Relaxed structures: Sc2Co2Zn

Films of Sc2Co2Zn with (100) faces were cut to different thicknesses. Each has the bulk's composition, and bare surfaces. Indices refer to the conventional cell of the ordered crystal (Immm). The in-plane lattice was held at the bulk's, and all atoms relaxed.

Sc2Co2Zn (Immm), relaxed in r2SCAN+rVV10:
{"group": "Immm", "cell": {"a": 3.956, "b": 5.172, "c": 7.464}, "sites": [["Co", "4g", 0, 0.2879, 0], ["Sc", "4i", 0, 0, 0.2895], ["Zn", "2b", 0, 0.5, 0.5]]}

The (100) surface of Sc2Co2Zn (Immm), 5.9 Å film, relaxed in r2SCAN:
15
Lattice="5.19 0 0 0 7.4929 0 0 0 16.9313" pbc="T T F"
Sc 2.595 1.679 6.525
Sc 2.595 5.814 6.525
Zn 0 0 6.568
Co 1.149 3.746 6.573
Co 4.041 3.746 6.573
Co 1.511 0 8.466
Co 3.679 0 8.466
Sc 0 2.257 8.466
Zn 2.595 3.746 8.466
Sc 0 5.236 8.466
Zn 0 0 10.363
Sc 2.595 1.679 10.407
Co 1.149 3.746 10.358
Co 4.041 3.746 10.358
Sc 2.595 5.814 10.407

The (100) surface of Sc2Co2Zn (Immm), 5.9 Å film, relaxed in PBEsol:
15
Lattice="5.1655 0 0 0 7.4245 0 0 0 16.9313" pbc="T T F"
Sc 2.583 1.655 6.541
Sc 2.583 5.769 6.541
Zn 0 0 6.555
Co 1.152 3.712 6.585
Co 4.014 3.712 6.585
Co 1.49 0 8.466
Co 3.676 0 8.466
Sc 0 2.235 8.466
Zn 2.583 3.712 8.466
Sc 0 5.189 8.466
Co 1.152 3.712 10.346
Co 4.014 3.712 10.346
Zn 0 0 10.376
Sc 2.583 1.655 10.391
Sc 2.583 5.769 10.391

The (100) surface of Sc2Co2Zn (Immm), 5.9 Å film, relaxed in r2SCAN+rVV10:
15
Lattice="5.1719 0 0 0 7.4637 0 0 0 16.9313" pbc="T T F"
Sc 2.586 1.671 6.519
Sc 2.586 5.793 6.519
Zn 0 0 6.567
Co 1.146 3.732 6.575
Co 4.026 3.732 6.575
Co 1.504 0 8.466
Co 3.668 0 8.466
Sc 0 2.245 8.466
Zn 2.586 3.732 8.466
Sc 0 5.219 8.466
Zn 0 0 10.364
Sc 2.586 1.671 10.412
Co 1.146 3.732 10.356
Co 4.026 3.732 10.356
Sc 2.586 5.793 10.412

The (100) surface of Sc2Co2Zn (Immm), 7.9 Å film, relaxed in r2SCAN:
20
Lattice="5.19 0 0 0 7.4929 0 0 0 18.8969" pbc="T T F"
Zn 0 0 6.436
Sc 2.595 1.719 6.527
Sc 2.595 5.774 6.527
Co 1.148 3.746 6.718
Co 4.042 3.746 6.718
Co 1.5 0 8.274
Co 3.69 0 8.274
Sc 0 2.209 8.451
Sc 0 5.284 8.451
Zn 2.595 3.746 8.631
Zn 0 0 10.266
Sc 2.595 1.538 10.445
Sc 2.595 5.955 10.445
Co 1.095 3.746 10.623
Co 4.095 3.746 10.623
Co 1.447 0 12.179
Co 3.743 0 12.179
Sc 0 2.028 12.37
Sc 0 5.465 12.37
Zn 2.595 3.746 12.461

The (100) surface of Sc2Co2Zn (Immm), 7.9 Å film, relaxed in PBEsol:
20
Lattice="5.1655 0 0 0 7.4245 0 0 0 18.8969" pbc="T T F"
Zn 0 0 6.433
Sc 2.583 1.694 6.549
Sc 2.583 5.73 6.549
Co 1.15 3.712 6.73
Co 4.015 3.712 6.73
Co 1.48 0 8.29
Co 3.686 0 8.29
Sc 0 2.192 8.463
Sc 0 5.232 8.463
Zn 2.583 3.712 8.633
Zn 0 0 10.264
Sc 2.583 1.52 10.434
Sc 2.583 5.905 10.434
Co 1.103 3.712 10.607
Co 4.063 3.712 10.607
Co 1.433 0 12.167
Co 3.733 0 12.167
Sc 0 2.018 12.348
Sc 0 5.406 12.348
Zn 2.583 3.712 12.464

The (100) surface of Sc2Co2Zn (Immm), 7.9 Å film, relaxed in r2SCAN+rVV10:
20
Lattice="5.1719 0 0 0 7.4637 0 0 0 18.8969" pbc="T T F"
Zn 0 0 6.438
Sc 2.586 1.708 6.522
Sc 2.586 5.755 6.522
Co 1.145 3.732 6.718
Co 4.027 3.732 6.718
Co 1.493 0 8.282
Co 3.679 0 8.282
Sc 0 2.199 8.456
Sc 0 5.265 8.456
Zn 2.586 3.732 8.628
Zn 0 0 10.269
Sc 2.586 1.533 10.441
Sc 2.586 5.931 10.441
Co 1.093 3.732 10.615
Co 4.079 3.732 10.615
Co 1.441 0 12.178
Co 3.731 0 12.178
Sc 0 2.024 12.375
Sc 0 5.44 12.375
Zn 2.586 3.732 12.459

The (100) surface of Sc2Co2Zn (Immm), 9.8 Å film, relaxed in r2SCAN:
25
Lattice="5.19 0 0 0 7.4929 0 0 0 20.8625" pbc="T T F"
Zn 0 0 6.491
Sc 2.595 1.7 6.522
Sc 2.595 5.793 6.522
Co 1.144 3.746 6.632
Co 4.046 3.746 6.632
Co 1.494 0 8.372
Co 3.696 0 8.372
Sc 0 2.21 8.434
Sc 0 5.283 8.434
Zn 2.595 3.746 8.523
Zn 0 0 10.431
Sc 2.595 1.56 10.431
Co 1.104 3.746 10.431
Co 4.086 3.746 10.431
Sc 2.595 5.933 10.431
Zn 2.595 3.746 12.34
Sc 0 2.21 12.429
Sc 0 5.283 12.429
Co 1.494 0 12.491
Co 3.696 0 12.491
Co 1.144 3.746 14.23
Co 4.046 3.746 14.23
Sc 2.595 1.7 14.34
Sc 2.595 5.793 14.34
Zn 0 0 14.371

The (100) surface of Sc2Co2Zn (Immm), 9.8 Å film, relaxed in PBEsol:
25
Lattice="5.1655 0 0 0 7.4245 0 0 0 20.8625" pbc="T T F"
Zn 0 0 6.498
Sc 2.583 1.677 6.553
Sc 2.583 5.748 6.553
Co 1.147 3.712 6.656
Co 4.019 3.712 6.656
Co 1.473 0 8.395
Co 3.692 0 8.395
Sc 0 2.192 8.449
Sc 0 5.232 8.449
Zn 2.583 3.712 8.537
Zn 0 0 10.431
Sc 2.583 1.538 10.431
Co 1.108 3.712 10.431
Co 4.057 3.712 10.431
Sc 2.583 5.886 10.431
Zn 2.583 3.712 12.325
Sc 0 2.192 12.413
Sc 0 5.232 12.413
Co 1.473 0 12.468
Co 3.692 0 12.468
Co 1.147 3.712 14.207
Co 4.019 3.712 14.207
Sc 2.583 1.677 14.31
Sc 2.583 5.748 14.31
Zn 0 0 14.364

The (100) surface of Sc2Co2Zn (Immm), 9.8 Å film, relaxed in r2SCAN+rVV10:
25
Lattice="5.1719 0 0 0 7.4637 0 0 0 20.8625" pbc="T T F"
Zn 0 0 6.494
Sc 2.586 1.69 6.518
Sc 2.586 5.773 6.518
Co 1.141 3.732 6.636
Co 4.031 3.732 6.636
Co 1.487 0 8.379
Co 3.685 0 8.379
Sc 0 2.199 8.439
Sc 0 5.264 8.439
Zn 2.586 3.732 8.524
Zn 0 0 10.431
Sc 2.586 1.554 10.431
Co 1.102 3.732 10.431
Co 4.07 3.732 10.431
Sc 2.586 5.91 10.431
Zn 2.586 3.732 12.338
Sc 0 2.199 12.424
Sc 0 5.264 12.424
Co 1.487 0 12.484
Co 3.685 0 12.484
Co 1.141 3.732 14.226
Co 4.031 3.732 14.226
Sc 2.586 1.69 14.344
Sc 2.586 5.773 14.344
Zn 0 0 14.369

The (100) surface of Sc2Co2Zn (Immm), 11.8 Å film, relaxed in r2SCAN:
30
Lattice="5.19 0 0 0 7.4929 0 0 0 22.8281" pbc="T T F"
Zn 0 0 6.463
Sc 2.595 1.711 6.513
Sc 2.595 5.782 6.513
Co 1.145 3.746 6.666
Co 4.045 3.746 6.666
Co 1.504 0 8.32
Co 3.686 0 8.32
Sc 0 2.207 8.431
Sc 0 5.286 8.431
Zn 2.595 3.746 8.561
Zn 0 0 10.339
Sc 2.595 1.566 10.423
Sc 2.595 5.927 10.423
Co 1.109 3.746 10.522
Co 4.081 3.746 10.522
Co 1.486 0 12.306
Co 3.704 0 12.306
Sc 0 2.181 12.405
Sc 0 5.312 12.405
Zn 2.595 3.746 12.489
Zn 0 0 14.267
Sc 2.595 1.539 14.397
Sc 2.595 5.954 14.397
Co 1.091 3.746 14.509
Co 4.099 3.746 14.509
Co 1.45 0 16.162
Co 3.74 0 16.162
Sc 0 2.036 16.316
Sc 0 5.457 16.316
Zn 2.595 3.746 16.365

The (100) surface of Sc2Co2Zn (Immm), 11.8 Å film, relaxed in PBEsol:
30
Lattice="5.1655 0 0 0 7.4245 0 0 0 22.8281" pbc="T T F"
Zn 0 0 6.475
Sc 2.583 1.686 6.55
Sc 2.583 5.739 6.55
Co 1.146 3.712 6.699
Co 4.019 3.712 6.699
Co 1.482 0 8.35
Co 3.684 0 8.35
Sc 0 2.188 8.455
Sc 0 5.236 8.455
Zn 2.583 3.712 8.583
Zn 0 0 10.352
Sc 2.583 1.544 10.429
Sc 2.583 5.88 10.429
Co 1.114 3.712 10.524
Co 4.051 3.712 10.524
Co 1.469 0 12.304
Co 3.697 0 12.304
Sc 0 2.168 12.399
Sc 0 5.257 12.399
Zn 2.583 3.712 12.476
Zn 0 0 14.245
Sc 2.583 1.524 14.373
Sc 2.583 5.9 14.373
Co 1.101 3.712 14.478
Co 4.065 3.712 14.478
Co 1.436 0 16.129
Co 3.729 0 16.129
Sc 0 2.026 16.278
Sc 0 5.398 16.278
Zn 2.583 3.712 16.353

The (100) surface of Sc2Co2Zn (Immm), 11.8 Å film, relaxed in r2SCAN+rVV10:
30
Lattice="5.1719 0 0 0 7.4637 0 0 0 22.8281" pbc="T T F"
Zn 0 0 6.469
Sc 2.586 1.7 6.512
Sc 2.586 5.763 6.512
Co 1.141 3.732 6.671
Co 4.031 3.732 6.671
Co 1.496 0 8.33
Co 3.676 0 8.33
Sc 0 2.197 8.438
Sc 0 5.266 8.438
Zn 2.586 3.732 8.563
Zn 0 0 10.344
Sc 2.586 1.56 10.424
Sc 2.586 5.904 10.424
Co 1.106 3.732 10.521
Co 4.065 3.732 10.521
Co 1.48 0 12.307
Co 3.692 0 12.307
Sc 0 2.172 12.404
Sc 0 5.292 12.404
Zn 2.586 3.732 12.484
Zn 0 0 14.265
Sc 2.586 1.535 14.39
Sc 2.586 5.929 14.39
Co 1.09 3.732 14.498
Co 4.082 3.732 14.498
Co 1.445 0 16.157
Co 3.727 0 16.157
Sc 0 2.031 16.316
Sc 0 5.432 16.316
Zn 2.586 3.732 16.359
